Relaxed structures from a DFT study of Fe on S's site in free-standing monolayer 2H-WS2

They can include metastable forms and reference structures, such as a clean host or a free molecule. Learned potentials proposed many of the starting structures, and made any amorphous part.

A slab (FeS71W36, charge +2), relaxed in r2SCAN+rVV10:
108
Lattice="19.0199 0 0 -9.5099 16.4717 0 0 0 19" pbc="T T F"
S -0.005 1.835 7.848
S 3.204 1.823 7.944
S 15.824 1.823 7.938
S -1.59 4.599 7.944
S 6.359 1.833 8.002
S 9.514 1.832 8.012
S 12.669 1.833 8.002
S 1.586 4.6 7.967
S 4.761 4.582 8.007
S 7.928 4.58 8.018
S 11.089 4.58 8.014
S 14.256 4.582 7.999
S -3.177 7.328 8.006
S -0.001 7.35 7.999
S 3.177 7.329 8.017
S 6.341 7.326 8.025
S 9.507 7.325 8.024
S 12.675 7.326 8.016
S -4.754 10.063 8.016
S -1.583 10.069 8.014
S 1.589 10.07 8.019
S 4.756 10.066 8.026
S 7.923 10.065 8.026
S 11.093 10.064 8.022
S -6.333 12.795 8.006
S -3.157 12.799 8.008
S 0.006 12.807 8.015
S 3.168 12.804 8.017
S 6.336 12.802 8.017
S 9.508 12.806 8.011
S -7.905 15.533 7.951
S -4.717 15.535 7.978
S -1.568 15.55 8.005
S 4.728 15.543 7.993
S 7.905 15.542 7.969
S 1.582 15.552 8.011
W 15.839 0.008 9.522
W 0.019 0.062 9.456
W -1.576 2.731 9.457
W 1.557 2.698 9.454
W 4.751 2.738 9.546
W 14.273 2.746 9.548
W -0.01 5.495 9.526
W -6.322 16.464 9.507
W 9.514 0.001 9.574
W 12.678 0.004 9.566
W 7.929 2.745 9.574
W 11.097 2.747 9.574
W -3.164 5.48 9.55
W 3.159 5.48 9.557
W 6.338 5.489 9.579
W 9.509 5.493 9.583
W 12.679 5.491 9.572
W -1.59 8.233 9.571
W 1.587 8.235 9.575
W 4.755 8.236 9.587
W 7.925 8.237 9.59
W 11.094 8.237 9.585
W 14.264 8.234 9.577
W -6.338 10.979 9.579
W -3.168 10.977 9.578
W 0.002 10.98 9.581
W 3.172 10.98 9.587
W 6.34 10.983 9.587
W 9.51 10.987 9.582
W -7.919 13.737 9.55
W -4.747 13.72 9.559
W -1.579 13.723 9.573
W 1.587 13.726 9.579
W 4.755 13.727 9.573
W 7.926 13.741 9.558
W -3.159 16.469 9.557
Fe 0.026 1.818 11.095
S 3.118 1.806 11.064
S 6.331 1.825 11.12
S 9.513 1.831 11.138
S 12.696 1.836 11.125
S 15.907 1.835 11.079
S -1.559 4.515 11.081
S 1.539 4.511 11.068
S 4.742 4.559 11.123
S 7.922 4.572 11.142
S 11.099 4.575 11.14
S 14.272 4.569 11.119
S -3.167 7.301 11.128
S -0.006 7.303 11.117
S 3.162 7.302 11.133
S 6.337 7.315 11.148
S 12.682 7.317 11.142
S -4.753 10.063 11.142
S -1.585 10.06 11.14
S 1.584 10.061 11.144
S 7.928 10.072 11.15
S 11.096 10.071 11.145
S -6.34 12.825 11.124
S -3.169 12.812 11.134
S 0.001 12.812 11.142
S 3.174 12.816 11.143
S 6.349 12.829 11.134
S 9.516 12.835 11.126
S -7.93 15.623 11.063
S -4.756 15.56 11.101
S -1.584 15.557 11.132
S 1.59 15.561 11.137
S 4.765 15.572 11.115
S 7.951 15.632 11.066
S 9.511 7.32 11.15
S 4.755 10.066 11.152

A slab (FeS71W36, charge +2, net moment 4 μB), relaxed in r2SCAN+rVV10:
108
Lattice="19.0199 0 0 -9.5099 16.4717 0 0 0 19" pbc="T T F"
S 0 1.83 7.77
S 3.186 1.832 7.837
S 15.837 1.834 7.839
S -1.595 4.583 7.839
S 1.595 4.587 7.836
S -7.922 15.543 7.84
S 7.922 15.544 7.838
S 6.34 1.837 7.905
S 9.51 1.836 7.916
S 12.68 1.838 7.904
S 4.759 4.577 7.901
S 7.926 4.578 7.919
S 11.094 4.578 7.919
S 14.261 4.577 7.902
S -3.177 7.316 7.905
S -0.001 7.331 7.888
S 3.177 7.317 7.904
S 6.343 7.32 7.919
S 9.51 7.321 7.925
S 12.677 7.32 7.92
S -4.761 10.063 7.917
S -1.589 10.066 7.908
S 1.589 10.065 7.907
S 4.76 10.063 7.916
S 7.927 10.064 7.92
S 11.094 10.064 7.92
S -6.347 12.808 7.906
S -3.172 12.807 7.909
S -0.001 12.811 7.91
S 3.172 12.808 7.907
S 6.347 12.807 7.904
S 9.51 12.807 7.903
S -4.746 15.55 7.889
S -1.583 15.56 7.908
S 1.583 15.559 7.907
S 4.746 15.551 7.888
W 1.557 2.728 9.35
W 0 0.036 9.355
W 3.15 0.011 9.414
W 15.87 0.01 9.414
W -1.553 2.726 9.356
W 0 5.467 9.414
W 6.333 0.004 9.461
W 9.511 0.003 9.472
W 12.686 0.006 9.46
W 4.736 2.744 9.453
W 7.919 2.747 9.477
W 11.1 2.745 9.476
W 14.285 2.744 9.453
W -3.16 5.472 9.453
W 3.159 5.475 9.452
W 6.336 5.487 9.477
W 9.511 5.49 9.484
W 12.684 5.489 9.477
W -4.752 8.23 9.477
W -1.587 8.229 9.461
W 1.586 8.226 9.46
W 4.755 8.23 9.476
W 7.924 8.237 9.484
W 11.095 8.235 9.484
W -3.173 10.978 9.472
W 0.001 10.978 9.468
W 3.172 10.981 9.471
W 6.344 10.984 9.476
W 9.511 10.986 9.478
W 12.675 10.986 9.478
W -7.935 13.743 9.455
W -4.762 13.73 9.462
W -1.589 13.729 9.468
W 1.588 13.727 9.467
W 4.764 13.73 9.46
W 7.934 13.744 9.453
S 3.089 1.821 10.978
S 6.316 1.83 11.024
S 9.51 1.83 11.035
S 12.704 1.83 11.024
S 15.93 1.82 10.978
S -1.536 4.509 10.98
S 1.537 4.509 10.978
S 4.737 4.565 11.023
S 7.919 4.573 11.041
S 11.101 4.572 11.04
S 14.283 4.565 11.024
S -3.158 7.299 11.024
S 0 7.289 11.003
S 3.158 7.3 11.024
S 6.334 7.316 11.04
S 9.51 7.32 11.045
S 12.686 7.317 11.041
S -4.755 10.065 11.036
S -1.584 10.057 11.027
S 1.584 10.056 11.026
S 4.755 10.066 11.035
S 7.925 10.073 11.041
S 11.095 10.072 11.042
S -6.352 12.832 11.026
S -3.177 12.816 11.028
S 0 12.811 11.027
S 3.178 12.817 11.026
S 6.352 12.832 11.024
S 9.509 12.832 11.025
S -7.957 15.633 10.981
S -4.783 15.572 11.004
S -1.593 15.56 11.027
S 1.594 15.56 11.026
S 4.782 15.572 11.003
S 7.957 15.631 10.978
Fe 0.019 1.836 11.23

A slab (FeS71W36, net moment 2 μB), relaxed in r2SCAN+rVV10:
108
Lattice="19.0199 0 0 -9.5099 16.4717 0 0 0 19" pbc="T T F"
S 0 1.83 7.793
S 3.192 1.826 7.858
S 6.346 1.834 7.924
S 9.51 1.833 7.938
S 12.675 1.834 7.925
S 15.828 1.826 7.858
S -1.594 4.594 7.855
S 1.595 4.594 7.855
S 4.761 4.578 7.921
S 7.927 4.577 7.942
S 11.093 4.577 7.942
S 14.26 4.578 7.921
S -3.177 7.321 7.926
S 0.001 7.34 7.903
S 3.177 7.32 7.926
S 6.343 7.321 7.943
S 9.51 7.321 7.948
S 12.678 7.321 7.943
S -4.758 10.063 7.94
S -1.587 10.069 7.93
S 1.588 10.069 7.93
S 4.759 10.063 7.94
S 7.926 10.063 7.943
S 11.094 10.063 7.943
S -6.342 12.805 7.926
S -3.168 12.807 7.931
S 0 12.811 7.933
S 3.169 12.807 7.931
S 6.343 12.805 7.927
S 9.51 12.805 7.923
S -7.913 15.54 7.858
S -4.741 15.547 7.908
S 4.741 15.547 7.908
S 7.914 15.54 7.857
S -1.58 15.556 7.93
S 1.581 15.556 7.93
W 0 0.029 9.373
W 3.158 0.006 9.436
W 15.862 0.006 9.435
W -1.555 2.729 9.371
W 1.556 2.729 9.371
W 0 5.481 9.432
W 6.337 0.001 9.483
W 9.51 0 9.496
W 12.684 0.001 9.483
W 4.741 2.742 9.469
W 7.921 2.744 9.5
W 11.1 2.744 9.5
W 14.28 2.742 9.469
W -3.158 5.475 9.471
W 3.158 5.475 9.471
W 6.336 5.487 9.5
W 9.51 5.489 9.509
W 12.685 5.487 9.5
W -4.752 8.231 9.501
W -1.584 8.231 9.483
W 1.585 8.231 9.483
W 4.752 8.231 9.501
W 7.925 8.236 9.509
W 11.096 8.236 9.509
W -6.341 10.985 9.501
W -3.17 10.98 9.497
W 0 10.979 9.494
W 3.171 10.98 9.497
W 6.342 10.985 9.501
W 9.51 10.986 9.501
W -7.931 13.742 9.472
W -4.758 13.728 9.484
W -1.586 13.726 9.494
W 1.587 13.726 9.494
W 4.759 13.728 9.484
W 7.932 13.743 9.472
S 3.091 1.824 10.992
S 6.316 1.829 11.047
S 12.704 1.829 11.047
S 15.931 1.823 10.992
S -1.53 4.504 10.993
S 1.531 4.503 10.993
S 4.734 4.562 11.043
S 14.287 4.562 11.043
S -3.155 7.298 11.047
S 0 7.293 11.027
S 3.156 7.298 11.048
S -6.351 12.833 11.049
S 6.352 12.833 11.049
S 9.51 12.835 11.045
S -7.96 15.631 10.997
S -4.779 15.57 11.028
S 4.779 15.57 11.028
S 7.961 15.633 10.997
S 9.51 1.828 11.061
S 7.918 4.571 11.066
S 11.102 4.571 11.066
S 6.333 7.315 11.067
S 9.51 7.32 11.072
S 12.687 7.316 11.066
S -4.753 10.066 11.062
S -1.583 10.057 11.054
S 1.584 10.057 11.054
S 4.754 10.066 11.062
S 7.926 10.073 11.067
S 11.095 10.073 11.067
S -3.176 12.816 11.055
S 0 12.81 11.056
S 3.176 12.816 11.055
S -1.592 15.559 11.054
S 1.593 15.559 11.054
Fe -0.002 1.856 11.207

A slab (FeS71W36, net moment 4 μB), relaxed in r2SCAN+rVV10:
108
Lattice="19.0199 0 0 -9.5099 16.4717 0 0 0 19" pbc="T T F"
S 0.001 1.841 7.801
S 3.229 1.811 7.825
S 15.795 1.812 7.829
S 1.594 4.6 7.849
S 6.362 1.828 7.902
S 9.511 1.829 7.917
S 12.661 1.829 7.903
S -1.593 4.595 7.853
S 4.768 4.585 7.904
S 7.931 4.583 7.923
S 11.091 4.582 7.924
S 14.255 4.585 7.906
S -3.177 7.32 7.923
S 0 7.323 7.914
S 3.179 7.321 7.921
S 6.346 7.331 7.934
S 9.511 7.332 7.94
S 12.676 7.33 7.935
S -4.761 10.067 7.94
S -1.588 10.06 7.931
S 1.588 10.06 7.93
S 4.762 10.067 7.939
S 7.93 10.076 7.945
S 11.092 10.075 7.945
S -6.35 12.814 7.932
S -3.169 12.799 7.927
S 0 12.799 7.926
S 3.17 12.799 7.926
S 6.35 12.814 7.931
S 9.511 12.821 7.936
S -4.736 15.538 7.898
S -1.577 15.545 7.914
S 1.578 15.546 7.914
S 4.737 15.539 7.898
S -7.931 15.56 7.88
S 7.931 15.559 7.879
W 1.627 2.71 9.34
W 17.397 2.705 9.347
W 3.177 0.013 9.429
W 15.844 0.012 9.43
W -0.002 0.078 9.415
W 4.761 2.738 9.446
W 14.261 2.738 9.449
W 0.001 5.458 9.434
W 7.928 2.745 9.479
W 11.094 2.744 9.48
W 3.166 5.473 9.459
W 6.343 5.491 9.484
W 9.511 5.494 9.493
W 12.679 5.49 9.485
W 15.856 5.472 9.462
W -4.754 8.231 9.498
W -1.585 8.223 9.485
W 1.587 8.223 9.484
W 4.755 8.232 9.497
W 7.926 8.242 9.504
W 11.095 8.242 9.505
W -6.343 10.991 9.504
W -3.17 10.976 9.497
W 0 10.971 9.492
W 3.17 10.976 9.496
W 6.344 10.991 9.503
W 9.511 10.996 9.507
W -4.754 13.727 9.482
W -1.584 13.721 9.485
W 1.585 13.721 9.485
W 4.755 13.727 9.481
W -7.931 13.757 9.486
W 7.931 13.756 9.485
W -3.164 16.47 9.467
W 0.001 16.468 9.479
W 3.165 16.47 9.467
S 3.137 1.821 10.988
S 6.331 1.828 11.028
S 9.511 1.827 11.042
S 12.69 1.827 11.029
S 15.884 1.819 10.991
S -1.55 4.481 10.989
S 1.553 4.482 10.987
S 4.747 4.559 11.025
S 7.922 4.57 11.048
S 11.098 4.57 11.049
S 14.275 4.558 11.027
S -3.16 7.291 11.045
S 0.001 7.277 11.025
S 3.162 7.291 11.044
S 0.001 12.807 11.05
S -4.764 15.571 11.019
S -1.588 15.557 11.04
S 1.589 15.557 11.04
S 4.765 15.57 11.02
S 7.942 15.648 11.009
S -7.942 15.651 11.009
S 6.337 7.314 11.058
S 9.51 7.321 11.064
S 12.684 7.314 11.059
S -4.754 10.065 11.062
S -1.583 10.051 11.054
S 1.584 10.05 11.054
S 4.755 10.065 11.061
S 7.925 10.076 11.068
S 11.095 10.077 11.069
S -6.346 12.839 11.053
S -3.171 12.814 11.051
S 3.172 12.813 11.05
S 6.347 12.838 11.052
S 9.51 12.846 11.056
Fe 0.009 1.995 11.199

A slab (FeS71W36, charge +1, net moment 3 μB), relaxed in r2SCAN+rVV10:
108
Lattice="19.0199 0 0 -9.5099 16.4717 0 0 0 19" pbc="T T F"
S 0 1.829 7.777
S 3.189 1.831 7.846
S 15.835 1.834 7.85
S -1.596 4.586 7.85
S 1.596 4.591 7.846
S -7.919 15.539 7.849
S 7.919 15.54 7.847
S 6.343 1.837 7.917
S 9.51 1.835 7.929
S 12.678 1.837 7.917
S 4.762 4.579 7.913
S 7.928 4.578 7.931
S 11.094 4.578 7.932
S 14.259 4.578 7.915
S -3.177 7.319 7.918
S 0 7.334 7.901
S 3.178 7.319 7.916
S 6.344 7.321 7.931
S 9.511 7.32 7.937
S 12.677 7.32 7.932
S -4.759 10.063 7.93
S -1.588 10.067 7.92
S 1.588 10.067 7.92
S 4.76 10.063 7.928
S 7.927 10.062 7.932
S 11.094 10.062 7.932
S -6.345 12.805 7.918
S -3.17 12.807 7.921
S 0 12.811 7.922
S 3.17 12.807 7.919
S 6.345 12.805 7.916
S 9.511 12.803 7.914
S -4.743 15.549 7.901
S 4.744 15.549 7.901
S -1.582 15.558 7.92
S 1.582 15.558 7.92
W 0 0.033 9.361
W 3.151 0.01 9.425
W 15.869 0.01 9.426
W -1.553 2.726 9.365
W 1.559 2.73 9.357
W 0 5.468 9.426
W 6.336 0.004 9.475
W 9.51 0.001 9.487
W 12.685 0.004 9.475
W 4.737 2.744 9.465
W 7.921 2.746 9.491
W 11.1 2.746 9.491
W 14.283 2.744 9.466
W -3.16 5.475 9.467
W 3.161 5.475 9.464
W 6.337 5.488 9.491
W 9.51 5.49 9.499
W 12.683 5.488 9.492
W -4.753 8.231 9.492
W -1.586 8.229 9.475
W 1.586 8.229 9.475
W 4.754 8.231 9.491
W 7.925 8.235 9.498
W 11.095 8.235 9.499
W -6.343 10.984 9.492
W -3.172 10.979 9.487
W 0 10.978 9.483
W 3.172 10.98 9.486
W 6.343 10.984 9.491
W 9.51 10.984 9.491
W -7.933 13.742 9.467
W -4.761 13.728 9.476
W -1.587 13.727 9.484
W 1.587 13.727 9.483
W 4.761 13.728 9.474
W 7.933 13.742 9.465
S 3.089 1.821 10.989
S 6.317 1.83 11.04
S 12.703 1.829 11.04
S 15.93 1.82 10.99
S -1.536 4.509 10.991
S 1.538 4.509 10.988
S 4.738 4.565 11.037
S 14.282 4.565 11.039
S -3.158 7.3 11.041
S 0 7.289 11.018
S 3.159 7.3 11.039
S -1.583 10.057 11.045
S 1.584 10.057 11.044
S -6.352 12.831 11.041
S -3.176 12.816 11.045
S 0 12.811 11.045
S 3.177 12.816 11.044
S 6.351 12.831 11.04
S 9.509 12.831 11.039
S -7.958 15.632 10.991
S -4.782 15.572 11.018
S -1.593 15.559 11.045
S 1.593 15.559 11.044
S 4.782 15.571 11.017
S 7.958 15.63 10.988
S 9.51 1.829 11.052
S 7.92 4.572 11.058
S 11.101 4.572 11.058
S 6.335 7.317 11.057
S 9.51 7.32 11.063
S 12.685 7.317 11.059
S -4.754 10.066 11.053
S 4.755 10.066 11.052
S 7.925 10.072 11.058
S 11.095 10.072 11.058
Fe 0.024 1.83 11.223

A slab (FeS71W36, charge +1, net moment 3 μB), relaxed in HSE06:
108
Lattice="18.9535 0 0 -9.4768 16.4142 0 0 0 19" pbc="T T F"
S 0 1.823 7.743
S 3.173 1.83 7.804
S 15.783 1.831 7.806
S -1.593 4.566 7.805
S 1.592 4.568 7.803
S -7.897 15.487 7.806
S 7.898 15.487 7.805
S 6.319 1.831 7.869
S 9.476 1.829 7.879
S 12.635 1.831 7.868
S 4.744 4.562 7.867
S 7.899 4.562 7.883
S 11.055 4.562 7.882
S 14.21 4.562 7.867
S -3.166 7.292 7.868
S 0 7.305 7.852
S 3.166 7.292 7.868
S 6.321 7.295 7.883
S 9.477 7.295 7.888
S 12.632 7.295 7.882
S -4.743 10.028 7.879
S -1.583 10.032 7.869
S 1.583 10.032 7.869
S 4.743 10.028 7.879
S 7.899 10.028 7.883
S 11.054 10.028 7.883
S -6.324 12.762 7.87
S -3.16 12.763 7.87
S 0 12.767 7.871
S 3.16 12.763 7.869
S 6.324 12.762 7.869
S 9.477 12.76 7.868
S -4.73 15.497 7.854
S -1.578 15.505 7.87
S 1.577 15.505 7.869
S 4.73 15.497 7.852
W 0 0.033 9.318
W -1.549 2.718 9.319
W 1.552 2.72 9.314
W 3.138 0.012 9.377
W 6.312 0.004 9.422
W 9.477 0.002 9.432
W 12.641 0.004 9.42
W 15.816 0.012 9.376
W 4.721 2.735 9.416
W 7.892 2.737 9.438
W 11.061 2.736 9.437
W 14.233 2.735 9.414
W 0 5.447 9.375
W -3.15 5.456 9.415
W 3.15 5.456 9.414
W 6.315 5.47 9.438
W 9.477 5.471 9.445
W 12.639 5.469 9.438
W -4.737 8.202 9.437
W -1.581 8.2 9.42
W 1.58 8.2 9.42
W 4.737 8.202 9.437
W 7.897 8.207 9.445
W 11.057 8.207 9.445
W -6.321 10.946 9.438
W -3.16 10.942 9.432
W 0 10.94 9.427
W 3.161 10.942 9.431
W 6.321 10.946 9.437
W 9.477 10.946 9.439
W -7.906 13.693 9.417
W -4.745 13.681 9.422
W -1.582 13.68 9.428
W 1.582 13.68 9.427
W 4.745 13.681 9.421
W 7.906 13.693 9.416
S 3.081 1.815 10.938
S 15.871 1.815 10.937
S -1.533 4.499 10.937
S 1.533 4.498 10.936
S -7.927 15.573 10.939
S 7.927 15.572 10.937
S 6.296 1.823 10.983
S 9.477 1.822 10.993
S 12.657 1.822 10.982
S 4.722 4.551 10.983
S 7.892 4.556 11
S 11.062 4.556 10.999
S 14.23 4.55 10.982
S -3.147 7.277 10.982
S 0 7.265 10.959
S 3.147 7.277 10.982
S 6.312 7.292 11
S 9.477 7.295 11.004
S 12.641 7.292 10.999
S -4.737 10.031 10.993
S -1.578 10.023 10.984
S 1.578 10.023 10.984
S 4.737 10.031 10.993
S 7.897 10.036 11
S 11.056 10.036 11
S -6.328 12.785 10.984
S -3.165 12.771 10.985
S 0 12.766 10.985
S 3.165 12.772 10.984
S 6.327 12.785 10.983
S 9.476 12.784 10.984
S -4.765 15.517 10.961
S -1.587 15.505 10.985
S 1.587 15.505 10.984
S 4.765 15.518 10.959
Fe 0.018 1.823 11.257

A slab (FeS71W36, net moment 2 μB), relaxed in HSE06:
108
Lattice="18.9535 0 0 -9.4768 16.4142 0 0 0 19" pbc="T T F"
S 0 1.83 7.761
S 3.188 1.82 7.802
S 15.766 1.82 7.802
S -1.587 4.577 7.81
S 1.587 4.577 7.81
S -7.886 15.49 7.811
S 7.887 15.49 7.812
S 6.328 1.826 7.862
S 9.477 1.826 7.875
S 12.626 1.826 7.863
S 4.745 4.567 7.864
S 7.9 4.564 7.88
S 11.054 4.564 7.88
S 14.209 4.567 7.864
S -3.165 7.296 7.874
S 0 7.304 7.861
S 3.165 7.296 7.874
S 6.321 7.3 7.886
S 9.477 7.3 7.89
S 12.633 7.3 7.886
S -4.742 10.03 7.887
S -1.582 10.03 7.879
S 1.582 10.03 7.879
S 4.742 10.03 7.887
S 7.899 10.034 7.89
S 11.055 10.033 7.89
S -6.323 12.764 7.876
S -3.158 12.76 7.876
S 0 12.762 7.877
S 3.158 12.76 7.876
S 6.323 12.764 7.876
S 9.477 12.766 7.875
S -4.724 15.492 7.853
S -1.574 15.498 7.87
S 1.575 15.498 7.87
S 4.725 15.492 7.853
W 0.001 0.032 9.325
W 1.575 2.717 9.319
W 17.378 2.718 9.318
W 3.153 0.01 9.379
W 6.318 0.001 9.419
W 9.477 -0.001 9.431
W 12.636 0.001 9.419
W 15.801 0.01 9.379
W 4.733 2.734 9.406
W 7.896 2.736 9.432
W 11.058 2.736 9.433
W 14.221 2.734 9.406
W -3.151 5.457 9.415
W 0 5.451 9.385
W 3.151 5.457 9.414
W 6.317 5.471 9.436
W 9.477 5.472 9.443
W 12.637 5.471 9.436
W -4.737 8.204 9.442
W -1.58 8.2 9.429
W 1.58 8.2 9.429
W 4.737 8.204 9.442
W 7.897 8.21 9.448
W 11.057 8.21 9.448
W -6.32 10.949 9.444
W -3.159 10.941 9.44
W 0 10.939 9.437
W 3.159 10.941 9.44
W 6.32 10.949 9.444
W 9.477 10.951 9.445
W -7.903 13.699 9.421
W -4.74 13.68 9.426
W -1.58 13.677 9.433
W 1.58 13.677 9.433
W 4.741 13.681 9.426
W 7.904 13.699 9.42
S 3.106 1.819 10.933
S 15.849 1.819 10.933
S -1.54 4.488 10.939
S 1.54 4.489 10.939
S -7.924 15.582 10.941
S 7.925 15.582 10.942
S 6.302 1.823 10.978
S 9.477 1.822 10.99
S 12.652 1.823 10.978
S 4.726 4.547 10.977
S 14.228 4.547 10.977
S 7.893 4.555 10.996
S 11.061 4.555 10.996
S -3.149 7.273 10.987
S 0 7.264 10.969
S 3.149 7.273 10.987
S 6.314 7.291 11.001
S 9.477 7.295 11.005
S 12.64 7.291 11.001
S -4.737 10.031 11
S -1.578 10.022 10.993
S 1.578 10.022 10.993
S 4.738 10.031 11
S 7.898 10.039 11.005
S 11.056 10.039 11.005
S -6.327 12.789 10.988
S -3.163 12.772 10.991
S 0 12.766 10.992
S 3.163 12.772 10.991
S 6.327 12.79 10.988
S 9.477 12.793 10.988
S -4.756 15.517 10.963
S -1.585 15.505 10.986
S 1.585 15.505 10.986
S 4.756 15.517 10.963
Fe -0.003 1.804 11.239

A slab (FeS71W36, net moment 4 μB), relaxed in HSE06:
108
Lattice="18.9535 0 0 -9.4768 16.4142 0 0 0 19" pbc="T T F"
S 0 1.836 7.774
S 3.211 1.81 7.796
S 15.744 1.811 7.798
S -1.588 4.578 7.821
S 1.589 4.581 7.819
S -7.907 15.505 7.843
S 7.906 15.505 7.843
S 6.336 1.824 7.867
S 9.477 1.824 7.88
S 12.619 1.824 7.867
S 4.749 4.569 7.87
S 7.903 4.567 7.887
S 11.052 4.567 7.887
S 14.205 4.569 7.871
S -3.166 7.295 7.885
S 0 7.296 7.877
S 3.167 7.295 7.884
S 6.323 7.304 7.896
S 9.477 7.306 7.901
S 12.631 7.304 7.897
S -4.745 10.032 7.9
S -1.582 10.026 7.892
S 1.582 10.026 7.891
S 4.745 10.032 7.9
S 7.901 10.04 7.905
S 11.053 10.04 7.905
S -6.328 12.77 7.892
S -3.159 12.756 7.887
S 0 12.756 7.887
S 3.159 12.756 7.887
S 6.328 12.77 7.892
S 9.477 12.776 7.897
S -4.722 15.487 7.861
S -1.573 15.493 7.876
S 1.573 15.494 7.876
S 4.722 15.488 7.861
W 1.616 2.701 9.31
W 17.339 2.698 9.314
W 3.162 0.014 9.389
W 6.322 -0.001 9.425
W 12.632 -0.001 9.425
W 15.791 0.013 9.39
W -0.001 0.072 9.372
W 4.742 2.731 9.409
W 7.899 2.736 9.438
W 11.055 2.736 9.438
W 14.212 2.73 9.411
W 0.001 5.44 9.397
W 3.155 5.455 9.421
W 6.32 5.472 9.443
W 12.634 5.472 9.444
W 15.799 5.455 9.422
W -1.58 8.195 9.442
W 1.581 8.195 9.442
W 0 10.935 9.448
W -7.904 13.707 9.443
W -4.739 13.68 9.438
W -1.579 13.674 9.441
W 1.579 13.674 9.441
W 4.739 13.68 9.438
W 7.904 13.706 9.443
W 0 16.411 9.436
W 9.477 5.475 9.451
W -4.738 8.204 9.455
W 4.738 8.204 9.454
W 7.898 8.214 9.461
W 11.056 8.213 9.461
W -3.159 10.939 9.452
W 3.159 10.939 9.452
W -6.321 10.952 9.459
W 6.321 10.952 9.459
W 9.477 10.957 9.463
S 3.126 1.814 10.948
S 15.827 1.813 10.95
S -1.549 4.473 10.947
S 1.55 4.474 10.946
S 6.309 1.822 10.983
S 9.477 1.821 10.996
S 12.645 1.821 10.984
S 4.731 4.545 10.982
S 14.223 4.545 10.983
S 7.895 4.555 11.003
S 11.059 4.555 11.003
S -3.15 7.269 10.999
S 0 7.255 10.98
S 3.151 7.269 10.998
S 6.315 7.29 11.011
S 9.477 7.296 11.016
S 12.639 7.29 11.012
S -4.738 10.031 11.013
S -1.578 10.018 11.006
S 1.578 10.018 11.005
S 4.738 10.031 11.012
S 7.897 10.041 11.02
S 11.056 10.041 11.02
S -6.324 12.793 11.004
S -3.161 12.77 11.002
S 0 12.764 11.001
S 3.161 12.77 11.002
S 6.324 12.792 11.004
S 9.477 12.798 11.009
S -4.749 15.517 10.973
S -1.583 15.504 10.993
S 1.583 15.503 10.993
S 4.749 15.517 10.973
S -7.914 15.591 10.963
S 7.913 15.59 10.963
Fe 0.005 1.97 11.226

A slab (FeS71W36, charge +2, net moment 2 μB), relaxed in HSE06:
108
Lattice="18.9535 0 0 -9.4768 16.4142 0 0 0 19" pbc="T T F"
S 0.001 1.824 7.737
S 3.165 1.832 7.794
S 15.786 1.835 7.799
S -1.592 4.562 7.8
S 1.591 4.566 7.799
S 0.003 7.301 7.841
S -7.896 15.491 7.788
S -4.729 15.498 7.84
S 4.734 15.497 7.841
S 7.894 15.488 7.792
S 6.317 1.836 7.856
S 9.48 1.828 7.867
S 12.636 1.831 7.86
S 4.744 4.56 7.856
S 7.896 4.56 7.869
S 11.056 4.565 7.871
S 14.215 4.559 7.856
S -3.164 7.292 7.859
S 3.162 7.289 7.856
S 6.32 7.297 7.87
S 9.48 7.293 7.874
S 12.631 7.292 7.871
S -4.739 10.026 7.865
S -1.585 10.029 7.857
S 1.583 10.034 7.859
S 4.746 10.026 7.866
S 7.896 10.027 7.869
S 11.055 10.031 7.867
S -6.327 12.761 7.853
S -3.159 12.767 7.855
S 0.004 12.765 7.859
S 3.158 12.762 7.859
S 6.324 12.766 7.854
S 9.479 12.76 7.853
S -1.58 15.504 7.856
S 1.579 15.509 7.858
W -0.001 0.028 9.304
W -1.545 2.716 9.318
W 1.549 2.72 9.314
W 3.138 0.013 9.364
W 6.313 0.01 9.408
W 12.648 0.001 9.411
W 15.815 0.016 9.367
W 4.715 2.732 9.404
W 7.897 2.734 9.425
W 11.061 2.743 9.427
W 14.231 2.734 9.408
W -0.003 5.446 9.369
W -3.15 5.459 9.407
W 3.154 5.455 9.406
W 6.315 5.474 9.426
W 9.471 5.467 9.432
W 12.646 5.466 9.428
W -1.573 8.197 9.41
W 1.58 8.203 9.41
W 4.731 8.199 9.425
W 7.903 8.204 9.431
W 11.057 8.214 9.431
W 14.212 8.199 9.425
W -6.316 10.944 9.423
W -3.16 10.949 9.418
W -0.006 10.936 9.416
W 3.168 10.938 9.42
W 9.473 10.943 9.424
W 6.321 10.953 9.424
W -7.906 13.7 9.4
W -4.75 13.677 9.406
W -1.576 13.677 9.415
W 1.582 13.687 9.416
W 4.743 13.679 9.409
W 7.909 13.691 9.403
W -0.005 16.412 9.42
S 3.082 1.812 10.931
S 15.872 1.815 10.933
S -1.535 4.499 10.932
S 1.536 4.502 10.93
S -4.763 15.516 10.946
S -7.927 15.574 10.927
S 7.927 15.571 10.926
S 6.296 1.826 10.971
S 9.479 1.821 10.982
S 12.655 1.821 10.973
S 4.726 4.549 10.972
S 14.233 4.549 10.976
S 7.889 4.555 10.988
S 11.061 4.56 10.989
S -3.147 7.281 10.972
S 0.003 7.265 10.953
S 3.146 7.276 10.974
S 6.313 7.295 10.987
S 9.48 7.294 10.991
S 12.638 7.292 10.987
S -4.735 10.031 10.98
S -1.582 10.022 10.973
S 1.579 10.026 10.973
S 4.742 10.03 10.982
S 7.895 10.036 10.986
S 11.057 10.041 10.986
S -6.331 12.784 10.968
S -3.166 12.776 10.972
S 0.003 12.765 10.973
S 3.163 12.77 10.973
S 6.329 12.788 10.972
S 9.48 12.783 10.968
S -1.591 15.503 10.973
S 1.587 15.509 10.974
S 4.768 15.515 10.951
Fe 0 1.79 11.263
